Relaxed structures: amorphous Fe43Co40B17

A learned potential made each cell by melting and quenching, and DFT then relaxed it at 0 K.

A cell of the glass, with its volume free (B17Co39Fe42), relaxed in r2SCAN:
98
Lattice="10.0743 0 0 0 10.0743 0 0 0 10.0743" pbc="T T T"
Co 8.438 3.122 0.032
Co 3.031 4.575 0.026
B 9.471 6.585 0.129
Co 1.55 0.345 0.205
Fe 1.68 6.666 0.243
Co 3.429 2.195 0.341
Fe 0.159 4.662 0.357
B 3.898 6.521 0.404
Fe 5.72 7.677 0.423
Co 3.281 8.559 0.356
Fe 5.7 3.309 0.52
Fe 9.942 8.663 0.514
Fe 5.175 0.36 0.78
Co 9.138 1.012 0.813
Co 7.369 9.451 1.373
Co 1.393 2.37 1.552
Co 5.47 5.687 1.681
Fe 7.961 6.85 1.777
Co 6.968 1.917 1.961
Fe 7.705 4.281 2.01
Fe 3.098 0.485 2.105
B 4.759 1.918 2.146
Co 3.006 6.002 2.142
Co 1.705 8.477 2.156
Fe 0.226 6.638 2.289
Fe 4.157 8.038 2.444
Fe 0.578 0.413 2.508
B 3.213 2.804 2.471
Fe 1.371 4.365 2.554
Co 9.466 2.762 2.687
Fe 9.071 8.769 2.905
Fe 5.402 3.696 3.086
Co 5.418 10.012 3.104
Co 6.413 7.848 3.211
Fe 8.222 0.758 3.595
Co 9.355 5.139 3.789
Co 6.847 5.529 3.807
Co 3.214 4.149 4.056
Co 4.581 5.994 4.126
Fe 1.96 6.414 4.11
Fe 1.72 1.945 4.202
Co 4.012 1.855 4.166
Fe 7.815 3.314 4.325
Fe 2.62 9.654 4.263
B 0.322 0.174 4.467
Co 6.246 1.578 4.457
Co 0.62 8.279 4.489
Fe 8.435 7.23 4.639
Co 4.402 8.219 4.709
B 4.595 0.18 5.092
Fe 1.077 4.104 5.121
Fe 9.661 1.894 5.22
Fe 6.57 9.363 5.412
Co 5.639 3.6 5.536
Co 6.234 7.049 5.611
Co 8.896 9.637 5.72
B 3.137 1.063 5.908
Co 7.64 5.201 6.042
Fe 0.121 6.1 6.048
Co 2.929 5.613 6.09
Fe 1.242 0.069 6.349
Fe 3.343 3.228 6.292
Fe 2.086 7.718 6.319
Fe 7.552 1.728 6.365
B 4.305 7.186 6.446
B 0.007 8.169 6.453
Co 9.265 3.73 6.56
Co 3.752 9.281 6.685
Fe 5.215 1.322 6.865
Co 5.197 5.361 6.927
Fe 1.164 2.469 6.984
Co 8.22 7.506 7.021
Co 7.303 9.753 7.671
Fe 1.375 4.858 7.878
B 6.963 5.878 7.907
Fe 5.896 7.671 7.945
Co 7.081 3.66 8.011
B 3.506 4.776 7.967
Co 2.975 1.265 8.064
Co 9.092 1.626 8.18
Fe 9.681 9.412 8.152
B 0.984 0.828 8.342
Co 4.761 3.2 8.339
Fe 8.972 5.467 8.281
Fe 0.449 7.189 8.347
Fe 3.423 6.9 8.398
B 2.72 3.266 8.452
B 9.73 3.579 8.512
Fe 2.067 9.019 8.503
Fe 4.687 9.538 8.729
B 4.748 1.431 9.12
Fe 6.82 1.46 9.211
Fe 5.214 5.442 9.256
Co 1.116 2.579 9.383
Co 8.021 7.773 9.383
B 6.573 9.283 9.525
B 8.245 9.846 9.566
Fe 7.397 5.422 10.013

A cell of the glass, with its volume free (B17Co41Fe44), relaxed in r2SCAN:
102
Lattice="10.1966 0 0 0 10.1966 0 0 0 10.1966" pbc="T T T"
Fe 5.081 3.98 0.02
Co 3.454 6.347 0.029
Fe 5.724 8.189 0.057
Co 2.435 1.026 0.321
B 6.706 2.686 0.294
Fe 9.396 5.075 0.349
Fe 7.366 0.778 0.467
Co 0.83 2.886 0.515
Fe 7.386 6.547 0.545
Co 4.666 1.93 0.915
Co 1.26 6.763 1.039
B 10.039 8.678 1.071
Co 8.05 8.922 1.188
Fe 0.057 0.611 1.268
Fe 8.784 2.839 1.305
Co 2.98 4.388 1.271
Co 6.93 4.496 1.37
Co 3.558 8.367 1.378
Fe 5.161 6.129 1.641
B 6.485 7.971 2.014
Co 5.774 10.019 2.031
Fe 9.314 6.933 2.067
Co 0.757 4.653 2.163
Fe 2.381 2.288 2.363
Fe 6.558 2.449 2.398
Co 1.4 8.678 2.423
Co 8.28 0.811 2.707
Fe 2.986 6.319 2.702
Fe 3.483 0.021 2.87
B 4.807 1.589 2.885
Fe 4.524 3.739 2.899
Fe 8.716 4.824 2.959
Co 7.039 6.458 3.185
Co 0.075 2.605 3.262
Fe 9.486 8.984 3.264
B 6.583 4.421 3.399
Co 4.965 7.961 3.355
Fe 1.194 0.501 3.742
Co 0.857 6.577 3.659
Co 7.218 9.006 3.75
Co 2.325 4.183 3.96
Fe 8.068 2.888 4.188
Fe 4.966 5.647 4.248
Co 2.741 8.271 4.245
Fe 6.347 1.007 4.373
Co 3.664 1.841 4.514
Co 8.916 6.956 4.674
Fe 10.158 4.604 4.831
Fe 9.064 0.708 4.968
Co 5.723 3.366 4.987
Fe 4.876 9.463 5.24
Fe 2.767 6.07 5.257
Co 1.426 2.381 5.357
Fe 7.399 5.025 5.355
B 4.501 7.386 5.383
Fe 6.621 7.418 5.421
B 8.511 8.828 5.355
Fe 0.497 8.885 5.378
B 9.657 2.672 5.563
Co 2.525 0.104 5.717
Fe 3.584 3.755 6.127
Co 0.742 6.724 6.105
Co 5.059 1.561 6.411
B 9.156 5.753 6.395
Co 7.048 9.913 6.378
Co 7.591 2.214 6.465
Fe 4.981 5.73 6.626
Co 3.134 8.25 6.611
B 2.836 1.77 6.758
B 9.197 9.643 6.821
Fe 1.261 4.349 6.856
Fe 0.365 0.981 7.077
Co 9.068 3.863 7.086
Fe 8.587 7.735 7.205
Fe 5.87 3.709 7.548
Co 5.714 7.845 7.504
Co 7.434 5.744 7.639
B 8.316 0.71 7.729
Fe 2.625 6.274 7.738
Co 4.76 9.902 7.686
Fe 0.885 8.503 7.781
Co 2.456 0.132 8.175
Co 10.131 5.865 8.206
Fe 1.634 2.56 8.409
Fe 6.443 1.542 8.536
Fe 4.044 2.016 8.548
Co 3.598 4.339 8.492
B 10.059 3.866 8.831
Co 7.113 9.432 8.783
B 7.262 7.404 8.87
Co 3.437 8.176 8.918
Fe 5.508 5.994 9.023
Co 9.217 2.027 9.056
Co 7.666 3.968 9.229
B 1.44 7.042 9.231
Fe 9.403 9.78 9.222
B 0.793 0.907 9.364
Fe 1.558 4.87 9.603
Fe 9.361 7.456 9.661
Fe 4.423 10.1 10.031
B 2.937 2.968 10.086
Fe 1.549 9.029 10.121

A cell of the glass, with its volume free (B17Co39Fe42), relaxed in r2SCAN:
98
Lattice="10.0573 0 0 0 10.0573 0 0 0 10.0573" pbc="T T T"
B 0.034 2.111 0.03
Fe 6.471 0.376 0.093
Fe 2.164 1.339 0.155
Co 1.731 3.587 0.236
Fe 7.832 2.569 0.296
Fe 7.679 5.069 0.27
Fe 5.446 6.249 0.296
Fe 7.545 7.888 0.291
Co 8.812 0.397 0.569
B 3.327 6.188 1.077
Co 3.818 2.549 1.213
Co 5.835 4.021 1.329
Co 9.812 4.099 1.312
Co 2.545 7.942 1.358
B 0.657 7.595 1.516
Co 4.035 10.024 1.472
Fe 9.246 6.263 1.72
Fe 1.012 9.756 1.744
Co 6.381 9.053 2.008
Fe 5.84 1.753 2.069
B 2.486 1.207 2.213
Fe 0.002 1.96 2.196
Co 1.598 5.691 2.214
Co 6.998 6.396 2.18
Co 4.643 7.533 2.161
Fe 8.833 8.542 2.286
Co 3.773 4.761 2.512
Fe 7.905 0.916 2.678
Fe 1.905 3.329 2.66
Fe 7.888 3.772 2.692
B 5.279 5.856 3.129
Fe 2.918 9.33 3.445
Fe 0.805 7.52 3.584
Fe 3.88 1.924 3.717
Fe 5.619 3.648 3.699
Fe 10.035 4.698 3.798
Fe 5.29 10.05 3.858
Co 1.622 1.205 4.019
Fe 3.196 6.91 3.974
Fe 9.877 9.872 4.047
B 6.704 5.484 4.053
Co 6.053 7.513 4.122
Fe 8.467 6.673 4.263
Co 7.588 9.284 4.292
Fe 9.079 2.176 4.53
B 0.99 2.989 4.664
Fe 2.385 4.62 4.747
Co 6.677 1.793 4.777
Co 4.689 5.318 5.023
Co 7.93 4.244 5.123
B 3.124 0.507 5.24
B 4.318 3.225 5.282
Co 0.878 6.205 5.592
Fe 4.571 8.527 5.602
Fe 1.922 8.767 5.616
B 6.319 9.995 5.802
Fe 9.584 8.399 5.864
Co 2.512 2.604 5.981
Co 0.539 1.176 6.077
Fe 6.55 5.992 6.164
Co 8.285 0.488 6.267
Fe 4.726 1.214 6.318
Co 10.038 3.712 6.343
B 7.919 2.58 6.38
Co 7.263 8.202 6.395
Co 5.921 3.561 6.453
B 3.668 4.303 6.498
Co 3.161 6.683 6.459
Co 8.831 6.227 6.687
Fe 2.535 0.58 7.347
B 5.133 7.394 7.515
B 0.277 5.322 7.634
Fe 7.979 4.232 7.734
Co 4.746 5.411 7.731
Fe 1.114 7.339 7.749
Co 3.539 8.708 7.712
Co 0.288 9.639 7.724
Co 2.151 4.682 7.822
Co 5.828 9.431 7.755
B 8.982 7.948 7.87
Fe 6.518 1.811 8.054
Fe 9.033 1.763 8.159
Co 1.324 2.343 8.186
Fe 3.945 2.867 8.181
Co 6.896 6.808 8.396
Co 7.992 9.519 8.541
Co 9.856 3.944 9.033
Co 6.047 4.079 8.98
Fe 3.343 6.795 9.015
Fe 4.304 0.694 9.124
Fe 9.167 6.276 9.086
B 0.443 0.431 9.536
Co 2.153 9.16 9.498
Co 4.865 8.49 9.822
Fe 9.936 8.401 9.877
B 5.522 2.379 9.978
Fe 3.749 4.543 9.965
Fe 1.288 6.063 9.994

A cell of the glass, with its volume free (B17Co41Fe44), relaxed in r2SCAN:
102
Lattice="10.218 0 0 0 10.218 0 0 0 10.218" pbc="T T T"
Fe 8.689 0.51 0.018
Fe 3.493 5.616 0.011
Fe 7.392 5.076 0.247
Co 8.906 8.443 0.208
Co 8.142 2.881 0.26
Fe 9.513 6.123 0.279
Co 0.759 10.057 0.325
B 5.51 5.687 0.649
Co 2.788 7.906 0.567
Co 6.753 7.538 0.655
Fe 6.384 1.49 0.805
Co 0.029 3.871 0.751
B 1.402 6.281 0.786
Co 5.033 9.492 0.806
Fe 1.542 1.952 1.371
Co 4.098 2.118 1.468
Co 2.185 4.26 1.577
Fe 2.829 10.051 1.581
Co 4.638 7.215 1.702
B 9.412 9.66 1.798
Fe 7.313 9.781 1.785
Co 6.164 3.633 1.887
Co 0.661 8.17 1.876
Co 9.311 1.612 1.97
Co 4.286 4.865 2.202
Fe 8.529 4.337 2.304
Fe 8.558 7.336 2.396
Co 0.387 5.68 2.521
Co 6.613 5.947 2.528
Fe 2.47 6.773 2.714
Fe 4.766 0.331 3.041
Fe 0.7 0.248 3.111
Fe 7.327 2.194 3.241
Fe 6.094 8.413 3.194
Co 0.529 3.146 3.257
Co 2.72 1.875 3.443
B 3.966 8.208 3.367
Fe 8.651 9.397 3.843
Fe 4.672 3.206 3.872
Fe 2.488 4.576 4.02
Co 2.572 9.502 4.03
B 8.775 3.474 4.198
Fe 4.742 6.219 4.153
Fe 0.342 7.787 4.227
Fe 6.846 4.413 4.38
Fe 9.132 5.57 4.352
Co 6.559 0.523 4.614
Fe 9.346 1.493 4.616
B 1.029 5.85 4.595
Fe 7.215 6.949 4.646
B 6.044 2.419 5.186
Fe 2.734 7.266 5.233
B 7.078 8.868 5.236
Co 4.229 1.033 5.342
Fe 4.764 8.749 5.255
Fe 1.577 1.48 5.485
Fe 0.176 3.809 5.539
B 3.815 4.976 5.601
Fe 0.208 9.759 5.674
Co 3.08 3.157 5.81
B 6.166 5.892 5.986
B 0.036 6.235 6.045
Fe 7.902 2.868 6.108
Co 8.89 7.867 6.138
Co 2.654 9.701 6.331
Co 5.48 4.007 6.365
B 6.152 9.852 6.397
Fe 8.128 0.045 6.478
Fe 1.965 5.397 6.511
Fe 8.112 5.42 6.592
Fe 4.431 6.429 6.795
Co 6.377 7.85 6.93
Co 5.977 1.575 7.048
Co 9.842 1.678 7.013
Co 1.115 8.037 6.992
B 3.641 8.216 7.192
B 0.221 4.872 7.295
Fe 3.235 1.547 7.641
Fe 1.424 3.169 7.601
Co 4.724 9.796 7.633
Fe 1.139 0.283 7.987
Co 3.596 4.427 7.976
Co 9.789 6.515 8.078
B 4.865 2.889 8.15
Co 9.36 9.226 8.193
Co 8.03 1.594 8.385
Co 6.836 3.535 8.37
Fe 2.626 6.838 8.362
Fe 9.219 3.871 8.486
B 8.036 5.485 8.641
Fe 5.833 5.701 8.574
Co 7.667 7.415 8.719
Co 2.884 9.375 9.015
Fe 6.728 9.73 9.018
Co 1.302 5.032 9.239
Fe 4.866 7.83 9.202
Fe 4.633 1.188 9.467
Fe 0.28 2.023 9.477
Co 0.837 7.856 9.51
Co 2.742 3.044 9.745
B 2.343 1.028 9.75
Co 5.097 3.75 10.03
